Relaxed crystal structures

La5Bi2Sb2 (Cmce), relaxed in r2SCAN+rVV10:
{"group": "Cmce", "cell": {"a": 16.38, "b": 8.602, "c": 8.637}, "sites": [["La", "4a", 0, 0, 0], ["La", "16g", 0.1337, 0.1615, 0.34], ["Bi", "8d", 0.2019, 0, 0], ["Sb", "8f", 0, 0.1421, 0.6421]]}

La5Bi2Sb2 (C2/m), relaxed in r2SCAN+rVV10:
{"group": "C2/m", "cell": {"a": 14.505, "b": 6.519, "c": 10.232, "beta": 134.81}, "sites": [["La", "2b", 0, 0.5, 0], ["La", "4i", 0.1032, 0, 0.3986], ["La", "4i", 0.3031, 0, 0.2037], ["Bi", "4i", 0.1993, 0, 0.7974], ["Sb", "4i", 0.4027, 0, 0.6041]]}

Pd5HgSb (P4/mmm), relaxed in r2SCAN+rVV10:
{"group": "P4/mmm", "cell": {"a": 4.049, "c": 7.326}, "sites": [["Pd", "1a", 0, 0, 0], ["Pd", "4i", 0, 0.5, 0.273], ["Hg", "1c", 0.5, 0.5, 0], ["Sb", "1b", 0, 0, 0.5]]}

Pt2HgBi (P-6m2), relaxed in r2SCAN+rVV10:
{"group": "P-6m2", "cell": {"a": 4.22, "c": 5.502}, "sites": [["Pt", "2g", 0, 0, 0.2463], ["Hg", "1c", "1/3", "2/3", 0], ["Bi", "1f", "2/3", "1/3", 0.5]]}

Hg8Bi (P-1), relaxed in r2SCAN+rVV10:
{"group": "P-1", "cell": {"a": 5.288, "b": 6.712, "c": 7.254, "alpha": 111.61, "beta": 91.28, "gamma": 95.85}, "sites": [["Hg", "2i", 0.0031, 0.341, 0.6532], ["Hg", "2i", 0.3356, 0.0073, 0.6612], ["Hg", "2i", 0.3267, 0.6548, 0.0076], ["Hg", "2i", 0.3553, 0.3358, 0.3311], ["Bi", "1a", 0, 0, 0]]}

Hg8Bi (C2/m), relaxed in r2SCAN+rVV10:
{"group": "C2/m", "cell": {"a": 8.024, "b": 11.285, "c": 5.274, "beta": 98.13}, "sites": [["Bi", "2a", 0, 0, 0], ["Hg", "4i", 0.3316, 0, 0.3617], ["Hg", "4g", 0, 0.3483, 0], ["Hg", "8j", 0.3337, 0.3231, 0.3283]]}

Hg (R-3m), no spin, relaxed in r2SCAN+rVV10:
{"group": "R-3m", "cell": {"a": 3.663, "c": 6.432}, "sites": [["Hg", "3a", 0, 0, 0]]}

Hg8Bi (P-1), relaxed in LDA:
{"group": "P-1", "cell": {"a": 4.917, "b": 6.771, "c": 7.002, "alpha": 109.57, "beta": 94.25, "gamma": 95.42}, "sites": [["Hg", "2i", 0.0549, 0.352, 0.6256], ["Hg", "2i", 0.3323, -0.0047, 0.6556], ["Hg", "2i", 0.2926, 0.6475, 0.0505], ["Hg", "2i", 0.395, 0.3542, 0.2953], ["Bi", "1a", 0, 0, 0]]}
